Relaxed surfaces of CaWN2 (P21/m)

Miller indices refer to the conventional cell with roughly a = 5.4 Å, b = 3.1 Å, c = 5.8 Å, beta = 108.0°. A slab's termination, or an adsorbate's site, needn't be the most stable one. Unless it was free, the lattice is the bulk crystal's, which may come from another functional.

A (10-1) slab (6 Ca, 12 N and 6 W atoms), relaxed in r2SCAN:
24
Lattice="3.0831 0 0 0 6.5179 0 0 0 26.786" pbc="T T F"
Ca 2.312 3.989 7.426
N 0.771 2.088 7.61
N 0.771 5.817 7.554
W 2.312 0.667 7.962
W 0.771 5.902 9.804
N 2.312 0.848 9.972
Ca 0.771 2.7 9.958
N 2.312 4.473 10.041
N 0.771 5.728 12.085
Ca 2.312 1.035 12.231
N 0.771 2.835 12.258
W 2.312 4.268 12.421
W 0.771 3.122 14.365
N 2.312 4.554 14.528
Ca 0.771 6.355 14.555
N 2.312 1.661 14.701
N 0.771 2.916 16.745
N 0.771 0.023 16.814
Ca 2.312 4.689 16.828
W 2.312 1.487 16.982
W 0.771 0.205 18.824
N 2.312 1.572 19.232
N 2.312 5.301 19.176
Ca 0.771 3.4 19.36

A (10-1) slab (6 Ca, 12 N and 6 W atoms), relaxed in r2SCAN:
24
Lattice="3.0831 0 0 0 6.5179 0 0 0 26.8185" pbc="T T F"
Ca 0.771 5.378 7.511
N 2.312 3.435 7.599
N 2.312 0.692 7.722
W 0.771 2.09 8.007
N 0.771 2.099 9.905
N 0.771 5.619 9.91
Ca 2.312 3.965 10.039
W 2.312 0.496 10.174
W 0.771 5.916 12.086
N 2.312 0.864 12.238
Ca 0.771 2.654 12.316
N 2.312 4.44 12.427
N 0.771 5.773 14.392
Ca 2.312 1.041 14.503
N 0.771 2.831 14.581
W 2.312 4.296 14.732
W 0.771 3.199 16.645
Ca 0.771 6.247 16.779
N 2.312 1.596 16.913
N 2.312 4.594 16.909
W 2.312 1.605 18.812
N 0.771 3.003 19.097
N 0.771 0.259 19.219
Ca 2.312 4.834 19.308
